Relaxed structures from a DFT study of interstitial O at the coincidence interface of Al-terminated θ-CuAl2(001) with O-terminated α-quartz SiO2(0001)

They can include metastable forms and reference structures, such as a clean host or a free molecule. Learned potentials proposed many of the starting structures, and made any amorphous part.

A slab (Al60Cu30O61Si25, net moment 1.6 μB), relaxed in r2SCAN with the first 33 atoms held:
176
Lattice="6.0007 6.0007 0 -12.0015 6.0007 0 0 0 34.44" pbc="T T F"
Si 0.973 8.276 14.96
Si -8.948 5.575 15.169
Si -3.844 6.82 15.224
Si -0.735 3.488 15.343
Si -7.188 10.127 15.366
O -0.461 8.734 15.455
O -10.153 6.341 15.935
O -2.442 6.659 16.078
O 3.544 3.689 16.25
O -8.274 4.513 16.232
O -5.091 6.608 16.162
O 2.003 7.923 16.155
O 0.512 3.317 16.334
O -2.027 3.926 16.295
Al -1.923 8.589 16.326
O -5.868 10.186 16.315
Al -11.251 5.637 17.222
Cu -9.641 8.009 17.177
Al -3.192 2.905 17.411
Al -2.028 5.475 17.397
Cu 2.129 6.307 17.576
Al 0.736 4.32 17.81
Al -5.433 6.169 17.845
Al 3.356 4.197 17.956
Al -7.807 4.883 18.028
Cu -5.854 8.768 18.124
Cu 0.384 1.928 18.578
Cu -5.693 3.621 18.627
Al 4.371 6.695 18.581
Al -0.073 6.829 18.58
Al -7.758 7.617 18.769
Cu -3.624 4.786 19.001
Al -4.044 9.908 18.999
O 0.418 0.976 6.191
O -8.414 7.832 6.515
O -3.422 9.893 6.54
O -0.995 0.793 6.566
O -3.276 3.986 6.567
O 1.57 5.682 6.735
O -10.957 6.729 7.498
O -5.706 9.038 7.621
O -2.19 4.084 7.756
O 2.65 5.782 7.924
O -6.167 7.681 7.863
Si -4.045 9.263 7.85
Si -7.845 7.746 8.012
Si -0.495 0.608 8.132
Si -3.778 4.019 8.105
Si 1.106 5.372 8.255
O -3.476 7.812 8.329
O -4.456 5.321 8.749
O -4.416 2.73 8.788
O 0.777 3.901 8.77
O -8.227 6.41 8.838
O 5.248 5.25 8.909
O -8.23 9.002 8.974
O 0.264 6.47 9.096
O -3.836 10.28 9.125
O -0.804 1.796 9.175
Si -3.893 6.702 9.395
Si -7.507 10.16 9.81
Si -0.086 3.064 9.854
Si -8.963 5.415 9.853
Si 0.881 7.766 9.866
O -2.567 6.325 10.25
O -5.009 7.239 10.432
O -1.223 4.021 10.45
O -7.812 4.709 10.742
O 3.366 4.926 10.681
O -0.257 8.567 10.672
O -6.422 9.502 10.822
O -9.938 6.218 10.886
O 1.98 7.206 10.906
O 0.872 2.557 11.057
Si -1.953 5.216 11.225
Si -5.686 8.234 11.477
Si -6.924 3.703 11.596
Si 2.698 5.984 11.679
Si -10.476 7.346 11.901
O -3.149 4.47 12.024
O -0.913 5.982 12.198
O -6.75 7.347 12.322
O -5.775 4.548 12.37
O 1.588 5.133 12.523
O -4.548 8.805 12.482
O 3.788 6.701 12.62
O -1.9 8.988 12.702
O -9.272 7.937 12.832
O 0.401 0.72 12.903
Si -4.337 4.625 13.085
Si 0.261 5.693 13.262
Si -3.331 9.237 13.391
Si -7.796 7.765 13.471
Si -1.014 0.795 13.678
O -4.04 6.049 13.836
O -9.482 4.763 13.882
O 0.766 7.029 13.978
O -7.16 9.11 14.113
O -4.253 3.468 14.189
O -0.387 4.692 14.345
O -1.114 2.176 14.517
O -7.864 6.654 14.661
O 4.759 5.632 14.772
O -3.397 8.399 14.847
Cu -1.886 8.473 18.867
Cu -9.753 6.346 19.189
Cu -1.035 4.269 19.515
Cu -4.09 7.399 19.542
Cu 2.037 7.693 19.587
Cu -7.026 10.354 19.697
Al -2.117 6.317 20.629
Al 0.945 5.435 20.755
Al -6.023 8.334 20.85
Al -0.189 2.289 20.899
Al 2.867 3.499 20.921
Al -5.123 5.413 20.864
Al -0.109 8.397 20.877
Al -3.11 3.507 21.032
Al 3.901 6.301 21.072
Al -7.959 6.365 21.063
Al -2.882 9.223 21.11
Al -4.901 11.161 21.144
Cu -10.081 7.372 21.899
Cu -1.022 4.392 22.005
Cu 1.915 7.4 22.038
Cu -6.997 4.369 22.103
Cu -4.046 7.323 22.096
Cu -7.019 10.318 22.119
Al 1.008 3.382 23.193
Al -3.051 5.335 23.242
Al -0.076 6.393 23.222
Al -8.036 8.296 23.236
Al -0.096 0.411 23.265
Al -2.003 2.322 23.259
Al -4.99 3.435 23.294
Al -9.075 5.293 23.316
Al 2.879 5.277 23.32
Al -6.079 6.403 23.319
Al -4.989 9.365 23.325
Al -1.964 8.285 23.392
Cu -1.022 4.353 24.422
Cu -10.057 7.345 24.43
Cu 1.963 7.356 24.447
Cu -7.029 4.358 24.538
Cu -4.042 7.341 24.515
Cu -7.044 10.332 24.5
Al -0.089 2.296 25.599
Al -3.08 3.412 25.616
Al 2.895 3.376 25.639
Al 1.013 5.3 25.613
Al -1.97 6.383 25.637
Al 4.006 6.398 25.64
Al -4.986 5.297 25.698
Al -8.01 6.417 25.657
Al -6.102 8.302 25.691
Al -0.07 8.293 25.669
Al -3.096 9.405 25.708
Al -4.999 11.305 25.651
Cu -1.031 4.335 26.879
Cu -10.064 7.35 26.918
Cu 1.973 7.348 26.908
Cu -7.055 10.355 26.945
Cu -7.036 4.341 26.994
Cu -4.046 7.348 26.977
Al -0.131 0.43 27.884
Al -1.964 2.287 27.869
Al -4.911 3.431 27.893
Al 1.018 3.425 27.873
Al -9.133 5.287 27.909
Al -3.077 5.259 27.892
Al 2.853 5.264 27.874
Al -0.047 6.345 27.916
Al -6.183 6.478 27.895
Al -1.896 8.188 27.88
Al -8.03 8.311 27.921
Al -4.966 9.454 27.913

A slab (Al60Cu30O60Si25, net moment 3.3 μB), relaxed in r2SCAN with the first 33 atoms held:
175
Lattice="6.0007 6.0007 0 -12.0015 6.0007 0 0 0 34.44" pbc="T T F"
Si 0.973 8.276 14.96
Si -8.948 5.575 15.169
Si -3.844 6.82 15.224
Si -0.735 3.488 15.343
Si -7.188 10.127 15.366
O -0.461 8.734 15.455
O -10.153 6.341 15.935
O -2.442 6.659 16.078
O 3.544 3.689 16.25
O -8.274 4.513 16.232
O -5.091 6.608 16.162
O 2.003 7.923 16.155
O 0.512 3.317 16.334
O -2.027 3.926 16.295
Al -1.923 8.589 16.326
O -5.868 10.186 16.315
Al -11.251 5.637 17.222
Cu -9.641 8.009 17.177
Al -3.192 2.905 17.411
Al -2.028 5.475 17.397
Cu 2.129 6.307 17.576
Al 0.736 4.32 17.81
Al -5.433 6.169 17.845
Al 3.356 4.197 17.956
Al -7.807 4.883 18.028
Cu -5.854 8.768 18.124
Cu 0.384 1.928 18.578
Cu -5.693 3.621 18.627
Al 4.371 6.695 18.581
Al -0.073 6.829 18.58
Al -7.758 7.617 18.769
Cu -3.624 4.786 19.001
Al -4.044 9.908 18.999
O 0.174 5.338 6.468
O -3.319 9.783 6.512
O -2.986 4.02 6.698
O -8.473 7.526 6.678
O 0.173 0.622 6.774
O 1.632 5.679 6.823
O -5.59 9.038 7.501
O -6.092 7.707 7.747
Si -3.956 9.183 7.878
O -2.043 4.165 7.99
Si 0.58 5.363 8.052
Si -7.742 7.704 8.12
Si -3.66 3.995 8.175
O -3.443 7.702 8.297
Si 0.218 0.545 8.407
O -4.301 2.668 8.77
O -4.443 5.258 8.769
O -10.234 6.554 8.791
O 0.849 4.064 8.928
O -8.111 9.087 8.886
O 0.143 6.598 8.977
O -6.625 11.283 8.958
O -0.548 1.812 9.114
O -7.836 6.457 9.123
O -3.665 10.167 9.101
Si -3.861 6.636 9.411
Si -9.086 5.582 9.769
Si 0.864 7.777 9.833
Si -7.397 10.188 9.81
Si 0.034 3.06 9.92
O -2.525 6.237 10.242
O -1.181 3.922 10.547
O -4.952 7.204 10.45
O -7.938 4.685 10.739
O 3.463 4.909 10.709
O -0.212 8.634 10.65
O 1.926 7.096 10.839
O -6.359 9.458 10.823
O 0.985 2.56 11.128
O -9.855 6.117 11.163
Si -1.924 5.153 11.254
Si -6.97 3.766 11.543
Si -5.65 8.191 11.492
Si 2.714 5.95 11.655
Si -10.433 7.333 12.004
O -3.142 4.448 12.055
O -0.888 5.96 12.203
O -5.788 4.582 12.345
O -6.737 7.334 12.344
O 1.623 5.113 12.541
O -4.522 8.75 12.516
O 3.759 6.734 12.615
O -1.855 8.99 12.722
O 0.384 0.771 12.987
O -9.266 7.968 12.968
Si -4.365 4.628 13.073
Si 0.292 5.679 13.26
Si -3.294 9.235 13.381
Si -7.764 7.75 13.504
Si -1.056 0.809 13.69
O -4.042 6.041 13.848
O -9.489 4.75 13.905
O 0.778 7.007 14.007
O -4.278 3.477 14.192
O -7.102 9.084 14.152
O -0.366 4.679 14.348
O -1.174 2.169 14.569
O -7.831 6.636 14.703
O 4.714 5.628 14.779
O -3.375 8.399 14.864
Cu -1.884 8.472 18.885
Cu -9.756 6.349 19.194
Cu -1.035 4.274 19.518
Cu -4.09 7.4 19.546
Cu 2.038 7.69 19.59
Cu -7.029 10.352 19.7
Al -2.119 6.317 20.631
Al 0.947 5.433 20.759
Al -6.025 8.332 20.849
Al -0.192 2.286 20.897
Al 2.867 3.493 20.921
Al -5.125 5.411 20.864
Al -0.106 8.393 20.88
Al -3.112 3.506 21.032
Al 3.9 6.299 21.073
Al -7.96 6.364 21.065
Al -2.892 9.226 21.119
Al -4.907 11.161 21.143
Cu -10.084 7.369 21.9
Cu -1.023 4.391 22.007
Cu 1.915 7.398 22.043
Cu -6.998 4.366 22.103
Cu -4.048 7.32 22.099
Cu -7.022 10.315 22.122
Al 1.006 3.38 23.193
Al -3.052 5.333 23.244
Al -0.076 6.391 23.225
Al -8.038 8.292 23.238
Al -0.099 0.408 23.267
Al -2.005 2.321 23.261
Al -4.991 3.433 23.297
Al -9.077 5.291 23.317
Al 2.877 5.276 23.321
Al -6.081 6.4 23.321
Al -4.991 9.363 23.328
Al -1.966 8.282 23.395
Cu -1.024 4.351 24.424
Cu -10.06 7.342 24.431
Cu -7.031 4.355 24.54
Cu -4.045 7.339 24.519
Cu 1.961 7.354 24.452
Cu -7.047 10.33 24.503
Al -0.091 2.294 25.6
Al -3.081 3.409 25.619
Al 2.892 3.373 25.64
Al 1.011 5.298 25.616
Al -1.973 6.381 25.64
Al 4.003 6.395 25.642
Al -4.988 5.295 25.7
Al -8.012 6.415 25.658
Al -6.105 8.299 25.692
Al -0.072 8.29 25.672
Al -3.098 9.403 25.71
Al -5.002 11.302 25.652
Cu -1.033 4.332 26.881
Cu -10.067 7.347 26.919
Cu 1.971 7.345 26.913
Cu -7.058 10.353 26.947
Cu -7.038 4.338 26.997
Cu -4.049 7.346 26.98
Al -0.132 0.428 27.884
Al -1.966 2.284 27.87
Al -4.912 3.431 27.895
Al 1.014 3.42 27.875
Al -9.135 5.285 27.91
Al -3.078 5.258 27.895
Al 2.849 5.26 27.875
Al -0.05 6.341 27.919
Al -6.187 6.477 27.895
Al -1.899 8.186 27.883
Al -8.034 8.31 27.923
Al -4.967 9.452 27.913

A slab (Al60Cu30O61Si25), relaxed in r2SCAN with the first 33 atoms held:
176
Lattice="6.0007 6.0007 0 -12.0015 6.0007 0 0 0 34.44" pbc="T T F"
Si 0.973 8.276 14.96
Si -8.948 5.575 15.169
Si -3.844 6.82 15.224
Si -0.735 3.488 15.343
Si -7.188 10.127 15.366
O -0.461 8.734 15.455
O -10.153 6.341 15.935
O -2.442 6.659 16.078
O 3.544 3.689 16.25
O -8.274 4.513 16.232
O -5.091 6.608 16.162
O 2.003 7.923 16.155
O 0.512 3.317 16.334
O -2.027 3.926 16.295
Al -1.923 8.589 16.326
O -5.868 10.186 16.315
Al -11.251 5.637 17.222
Cu -9.641 8.009 17.177
Al -3.192 2.905 17.411
Al -2.028 5.475 17.397
Cu 2.129 6.307 17.576
Al 0.736 4.32 17.81
Al -5.433 6.169 17.845
Al 3.356 4.197 17.956
Al -7.807 4.883 18.028
Cu -5.854 8.768 18.124
Cu 0.384 1.928 18.578
Cu -5.693 3.621 18.627
Al 4.371 6.695 18.581
Al -0.073 6.829 18.58
Al -7.758 7.617 18.769
Cu -3.624 4.786 19.001
Al -4.044 9.908 18.999
O -7.826 4.137 6.371
O -3.273 9.83 6.415
O -3.383 4.049 6.532
O -7.639 7.873 6.548
O 0.094 0.864 6.673
O 1.455 5.685 6.689
O -6.306 7.845 7.462
O -2.27 4.155 7.697
O -10.668 6.777 7.699
O -1.422 9.568 7.685
O 2.599 5.796 7.819
Si -3.044 9.301 7.958
Si -3.85 4.073 8.081
Si -0.197 0.601 8.242
Si 1.072 5.409 8.237
Si -7.777 7.776 8.154
O -3.428 7.782 8.27
O -4.516 5.381 8.737
O -4.426 2.778 8.798
O 0.776 3.937 8.779
O -6.675 11.188 8.793
O -8.218 6.451 8.914
O 0.252 6.513 9.094
O -8.224 9.036 9.051
O -0.749 1.773 9.195
O -3.632 10.226 9.158
Si -3.941 6.745 9.387
Si -7.499 10.259 9.819
Si -0.099 3.102 9.854
Si 0.829 7.831 9.861
Si -8.945 5.467 9.951
O -5.128 7.422 10.247
O -2.685 6.367 10.336
O -1.279 4.066 10.354
O 3.366 5.12 10.564
O -0.358 8.65 10.59
O -10.052 6.253 10.834
O -7.827 4.854 10.924
O -6.459 9.637 10.898
O 1.897 7.308 10.952
O 0.834 2.623 11.091
Si -1.967 5.23 11.224
Si -5.695 8.326 11.45
Si -6.917 3.746 11.636
Si 2.679 6.082 11.66
Si -10.508 7.389 11.906
O -3.092 4.436 12.062
O -0.877 5.982 12.146
O -5.711 4.547 12.344
O -6.722 7.393 12.285
O -4.478 8.81 12.393
O 1.616 5.164 12.486
O 3.794 6.766 12.588
O -1.864 8.996 12.733
O -9.246 7.938 12.77
O 0.395 0.749 12.91
Si -4.295 4.618 13.104
Si 0.276 5.691 13.246
Si -3.317 9.24 13.391
Si -7.78 7.768 13.451
Si -1.029 0.809 13.68
O -4.023 6.053 13.825
O -9.493 4.762 13.874
O 0.76 7.033 13.962
O -7.151 9.103 14.108
O -4.242 3.461 14.194
O -0.375 4.662 14.295
O -1.13 2.174 14.527
O -7.864 6.635 14.608
O 4.737 5.612 14.723
O -3.414 8.395 14.824
Cu -1.888 8.474 18.852
Cu -9.751 6.344 19.185
Cu -1.036 4.264 19.512
Cu -4.089 7.398 19.538
Cu 2.036 7.695 19.584
Cu -7.024 10.354 19.694
Al -2.114 6.316 20.626
Al 0.942 5.436 20.752
Al -0.186 2.289 20.901
Al 2.867 3.503 20.922
Al -5.123 5.413 20.864
Al -6.021 8.334 20.851
Al -0.111 8.399 20.874
Al -3.109 3.508 21.031
Al 3.901 6.302 21.07
Al -7.958 6.365 21.061
Al -2.874 9.219 21.102
Al -4.896 11.162 21.144
Cu -10.078 7.374 21.897
Cu -1.02 4.392 22.004
Cu 1.915 7.4 22.034
Cu -6.996 4.371 22.102
Cu -4.044 7.324 22.093
Cu -7.017 10.32 22.117
Al 1.01 3.383 23.193
Al -3.05 5.335 23.239
Al -0.076 6.394 23.219
Al -8.034 8.298 23.234
Al -0.094 0.412 23.264
Al -2.002 2.322 23.256
Al -4.989 3.436 23.291
Al -9.074 5.295 23.315
Al 2.881 5.278 23.319
Al -6.077 6.405 23.317
Al -4.987 9.366 23.324
Al -1.962 8.286 23.389
Cu -1.02 4.354 24.42
Cu -10.055 7.346 24.429
Cu 1.964 7.356 24.443
Cu -7.028 4.359 24.535
Cu -4.04 7.342 24.512
Cu -7.041 10.333 24.499
Al -0.087 2.297 25.599
Al -3.079 3.412 25.613
Al 2.898 3.377 25.638
Al 1.015 5.301 25.61
Al -1.968 6.385 25.635
Al 4.008 6.398 25.638
Al -4.984 5.299 25.696
Al -8.008 6.418 25.657
Al -6.099 8.303 25.689
Al -0.068 8.294 25.665
Al -3.094 9.406 25.706
Al -4.996 11.306 25.651
Cu -1.029 4.336 26.876
Cu 1.975 7.349 26.904
Cu -10.062 7.351 26.917
Cu -7.053 10.356 26.943
Cu -7.035 4.342 26.99
Cu -4.044 7.349 26.974
Al -0.129 0.431 27.883
Al -1.964 2.288 27.867
Al -4.91 3.431 27.89
Al 1.021 3.428 27.87
Al -9.131 5.288 27.909
Al -3.077 5.258 27.888
Al 2.856 5.267 27.872
Al -0.045 6.347 27.913
Al -6.179 6.478 27.894
Al -1.894 8.19 27.877
Al -8.026 8.31 27.919
Al -4.963 9.455 27.913

A slab (Al60Cu30O60Si25, net moment 0.3 μB), relaxed in r2SCAN with the first 33 atoms held:
175
Lattice="6.0007 6.0007 0 -12.0015 6.0007 0 0 0 34.44" pbc="T T F"
Si 0.973 8.276 14.96
Si -8.948 5.575 15.169
Si -3.844 6.82 15.224
Si -0.735 3.488 15.343
Si -7.188 10.127 15.366
O -0.461 8.734 15.455
O -10.153 6.341 15.935
O -2.442 6.659 16.078
O 3.544 3.689 16.25
O -8.274 4.513 16.232
O -5.091 6.608 16.162
O 2.003 7.923 16.155
O 0.512 3.317 16.334
O -2.027 3.926 16.295
Al -1.923 8.589 16.326
O -5.868 10.186 16.315
Al -11.251 5.637 17.222
Cu -9.641 8.009 17.177
Al -3.192 2.905 17.411
Al -2.028 5.475 17.397
Cu 2.129 6.307 17.576
Al 0.736 4.32 17.81
Al -5.433 6.169 17.845
Al 3.356 4.197 17.956
Al -7.807 4.883 18.028
Cu -5.854 8.768 18.124
Cu 0.384 1.928 18.578
Cu -5.693 3.621 18.627
Al 4.371 6.695 18.581
Al -0.073 6.829 18.58
Al -7.758 7.617 18.769
Cu -3.624 4.786 19.001
Al -4.044 9.908 18.999
O -3.759 4.118 6.319
O -5.092 3.99 6.436
O -2.919 9.643 6.42
O -8.017 7.624 6.558
O 1.519 5.797 6.73
O 0.512 0.88 6.79
O -6.545 7.749 7.208
O 2.658 5.935 7.864
O -10.427 6.901 7.992
Si -2.604 9.408 7.963
Si -5.424 4.214 8.072
O -7.01 3.868 8.224
Si -7.867 7.799 8.153
Si -0.013 0.654 8.307
Si 1.141 5.522 8.28
O -3.088 7.876 8.362
O -4.811 5.652 8.518
O 0.818 4.047 8.8
O -6.567 11.267 8.836
O -4.638 3.085 8.95
O -8.192 9.183 8.915
O -0.693 1.863 9.118
O 0.29 6.612 9.119
O -3.417 10.338 9.06
O -8.033 6.635 9.239
Si -3.935 6.819 9.25
Si -0.026 3.146 9.849
Si -7.473 10.326 9.784
Si 0.815 7.933 9.929
Si -8.863 5.498 10.016
O -2.821 6.158 10.231
O -5.037 7.591 10.17
O -1.214 4.044 10.413
O 3.382 5.185 10.531
O -0.392 8.553 10.81
O -10.066 6.189 10.874
O 1.988 7.412 10.909
O -6.508 9.661 10.907
O 0.923 2.61 11.047
O -7.852 4.827 11.076
Si -2.026 5.172 11.202
Si -5.682 8.366 11.407
Si 2.672 6.135 11.621
Si -6.943 3.718 11.769
Si -10.485 7.37 11.901
O -3.102 4.359 12.091
O -0.999 5.991 12.166
O -6.68 7.402 12.262
O -5.729 4.544 12.439
O 1.536 5.236 12.38
O -4.502 8.839 12.415
O 3.762 6.75 12.627
O -9.221 7.91 12.773
O 0.38 0.795 12.909
O -1.882 8.986 12.88
Si -4.285 4.606 13.131
Si 0.214 5.717 13.204
Si -7.745 7.749 13.43
Si -3.365 9.251 13.433
Si -1.037 0.815 13.683
O -3.99 6.052 13.829
O -3.553 10.774 13.906
O 0.73 7.041 13.954
O -7.145 9.083 14.127
O -4.222 3.475 14.251
O -0.355 4.653 14.287
O -1.147 2.163 14.56
O -7.845 6.609 14.595
O 4.753 5.613 14.734
O -3.46 8.411 14.877
Cu -1.886 8.473 18.864
Cu -9.753 6.346 19.188
Cu -1.035 4.268 19.515
Cu -4.09 7.399 19.541
Cu 2.037 7.693 19.586
Cu -7.026 10.354 19.697
Al -2.116 6.316 20.628
Al 0.944 5.435 20.755
Al -0.188 2.288 20.9
Al 2.867 3.499 20.922
Al -5.123 5.413 20.864
Al -6.022 8.334 20.85
Al -0.109 8.397 20.877
Al -3.11 3.507 21.032
Al 3.901 6.301 21.072
Al -7.959 6.365 21.063
Al -2.881 9.222 21.108
Al -4.9 11.162 21.144
Cu -10.08 7.372 21.899
Cu -1.021 4.392 22.005
Cu 1.915 7.399 22.038
Cu -6.996 4.369 22.103
Cu -4.045 7.323 22.095
Cu -7.018 10.318 22.119
Al 1.009 3.382 23.194
Al -3.05 5.335 23.241
Al -0.076 6.393 23.221
Al -8.036 8.296 23.236
Al -0.096 0.411 23.265
Al -2.003 2.322 23.258
Al -4.989 3.435 23.293
Al -9.075 5.294 23.316
Al 2.88 5.277 23.32
Al -6.078 6.404 23.319
Al -4.988 9.365 23.325
Al -1.964 8.285 23.391
Cu -1.021 4.353 24.422
Cu -10.056 7.345 24.43
Cu 1.963 7.356 24.446
Cu -7.029 4.358 24.537
Cu -4.041 7.341 24.515
Cu -7.043 10.332 24.5
Al -0.088 2.296 25.6
Al -3.079 3.412 25.616
Al 2.896 3.376 25.639
Al 1.014 5.3 25.613
Al -1.97 6.383 25.637
Al 4.006 6.398 25.64
Al -4.986 5.298 25.698
Al -8.009 6.417 25.657
Al -6.101 8.302 25.691
Al -0.069 8.293 25.668
Al -3.095 9.405 25.708
Al -4.998 11.305 25.652
Cu -1.03 4.335 26.878
Cu -10.064 7.35 26.918
Cu 1.974 7.348 26.907
Cu -7.054 10.355 26.945
Cu -7.036 4.341 26.993
Cu -4.046 7.348 26.976
Al -0.13 0.43 27.884
Al -1.964 2.287 27.869
Al -4.91 3.431 27.892
Al 1.019 3.426 27.872
Al -9.133 5.287 27.909
Al -3.077 5.259 27.891
Al 2.854 5.265 27.874
Al -0.047 6.345 27.916
Al -6.182 6.478 27.895
Al -1.896 8.189 27.879
Al -8.029 8.311 27.921
Al -4.965 9.453 27.913

A slab (Al60Cu30O61Si25, net moment 1.7 μB), relaxed in r2SCAN with the first 33 atoms held:
176
Lattice="6.0007 6.0007 0 -12.0015 6.0007 0 0 0 34.44" pbc="T T F"
Si 0.973 8.276 14.96
Si -8.948 5.575 15.169
Si -3.844 6.82 15.224
Si -0.735 3.488 15.343
Si -7.188 10.127 15.366
O -0.461 8.734 15.455
O -10.153 6.341 15.935
O -2.442 6.659 16.078
O 3.544 3.689 16.25
O -8.274 4.513 16.232
O -5.091 6.608 16.162
O 2.003 7.923 16.155
O 0.512 3.317 16.334
O -2.027 3.926 16.295
Al -1.923 8.589 16.326
O -5.868 10.186 16.315
Al -11.251 5.637 17.222
Cu -9.641 8.009 17.177
Al -3.192 2.905 17.411
Al -2.028 5.475 17.397
Cu 2.129 6.307 17.576
Al 0.736 4.32 17.81
Al -5.433 6.169 17.845
Al 3.356 4.197 17.956
Al -7.807 4.883 18.028
Cu -5.854 8.768 18.124
Cu 0.384 1.928 18.578
Cu -5.693 3.621 18.627
Al 4.371 6.695 18.581
Al -0.073 6.829 18.58
Al -7.758 7.617 18.769
Cu -3.624 4.786 19.001
Al -4.044 9.908 18.999
O -8.61 7.801 6.535
O -3.504 9.713 6.499
O -0.249 0.678 6.574
O -3.268 3.971 6.567
O 1.543 5.706 6.673
O -10.896 6.511 7.412
O -6.267 7.832 7.605
O -2.167 4.126 7.739
O 2.669 5.834 7.82
Si -4.076 9.253 7.904
Si -7.909 7.769 7.984
Si -3.747 4.031 8.112
O -5.752 9.102 8.08
Si -0.336 0.577 8.185
Si 1.141 5.425 8.214
O -3.46 7.805 8.329
O -4.451 5.33 8.736
O -4.337 2.748 8.847
O 0.857 3.968 8.792
O -8.239 6.421 8.812
O 5.199 5.306 8.992
O -8.24 8.999 8.992
O -0.683 1.848 9.094
O 0.289 6.518 9.052
O -3.819 10.294 9.145
Si -3.895 6.703 9.399
Si -0.029 3.113 9.835
Si -7.515 10.151 9.838
Si -8.952 5.438 9.856
Si 0.897 7.781 9.876
O -2.595 6.33 10.291
O -1.213 4.038 10.401
O -5.057 7.263 10.376
O -0.261 8.588 10.65
O -7.792 4.75 10.749
O 3.325 4.895 10.692
O -9.931 6.252 10.875
O 1.948 7.181 10.943
O -6.459 9.517 10.896
O 0.88 2.591 11.071
Si -1.936 5.207 11.223
Si -5.686 8.235 11.476
Si -6.906 3.725 11.587
Si 2.694 5.963 11.698
Si -10.465 7.373 11.902
O -3.101 4.442 12.05
O -0.878 5.97 12.177
O -5.736 4.554 12.345
O -6.722 7.331 12.341
O -4.509 8.783 12.451
O 1.611 5.115 12.577
O 3.808 6.693 12.604
O -1.876 9.015 12.703
O -9.251 7.947 12.828
O 0.417 0.74 12.905
Si -4.311 4.619 13.086
Si 0.269 5.689 13.272
Si -3.316 9.238 13.383
Si -7.779 7.762 13.475
Si -1.004 0.797 13.672
O -4.025 6.045 13.836
O -9.486 4.76 13.883
O 0.76 7.035 13.976
O -7.145 9.104 14.12
O -4.252 3.468 14.194
O -0.402 4.703 14.353
O -1.113 2.177 14.514
O -7.861 6.651 14.663
O 4.765 5.63 14.764
O -3.392 8.397 14.838
Cu -1.887 8.469 18.871
Cu -9.759 6.351 19.197
Cu -1.038 4.284 19.513
Cu -4.09 7.4 19.544
Cu 2.037 7.7 19.585
Cu -7.028 10.346 19.698
Al -2.129 6.313 20.642
Al 0.941 5.445 20.76
Al -0.212 2.295 20.89
Al 2.855 3.518 20.905
Al -5.122 5.424 20.862
Al -6.026 8.323 20.86
Al -0.105 8.391 20.877
Al -3.112 3.513 21.04
Al -7.959 6.348 21.048
Al 3.888 6.294 21.067
Al -2.89 9.216 21.118
Al -4.907 11.145 21.145
Cu -10.089 7.376 21.851
Cu -1.031 4.401 22.018
Cu 1.915 7.402 22.044
Cu -6.991 4.363 22.085
Cu -4.05 7.319 22.125
Cu -7.025 10.319 22.126
Al -0.112 0.41 23.249
Al 1 3.403 23.168
Al -0.062 6.38 23.247
Al -8.032 8.299 23.208
Al -2.011 2.328 23.267
Al -4.988 3.421 23.298
Al -9.086 5.279 23.287
Al -3.058 5.33 23.282
Al 2.891 5.272 23.332
Al -6.081 6.395 23.335
Al -5.001 9.348 23.348
Al -1.973 8.248 23.386
Cu -10.07 7.364 24.341
Cu -7.051 4.34 24.5
Cu -1.042 4.357 24.453
Cu 1.972 7.329 24.462
Cu -7.029 10.311 24.524
Cu -4.056 7.326 24.564
Al -0.104 2.291 25.565
Al -3.094 3.348 25.638
Al 2.896 3.398 25.584
Al -8.019 6.442 25.565
Al -0.104 8.255 25.616
Al -3.118 9.415 25.63
Al -4.992 11.338 25.611
Al -5.026 5.214 25.686
Al 0.976 5.302 25.657
Al -2.034 6.362 25.747
Al 4.013 6.352 25.668
Al -6.072 8.324 25.784
Cu -10.062 7.413 26.776
Cu -7.155 4.296 26.932
Cu -1.065 4.311 26.932
Cu -4.14 7.186 27.005
Cu 1.968 7.294 26.951
Cu -6.965 10.34 27.013
Al -1.85 2.144 27.847
Al 0.98 3.375 27.886
Al -3.263 4.986 27.872
Al 2.861 5.175 27.887
Al -6.317 6.376 27.855
Al -0.204 6.473 27.889
Al -8.079 8.348 27.909
Al 0.099 0.345 27.996
Al -5.178 3.238 27.995
Al -8.992 5.641 28.023
Al -4.736 9.677 28.014
Al -2.053 8.335 28.097
O -3.703 8.429 28.736
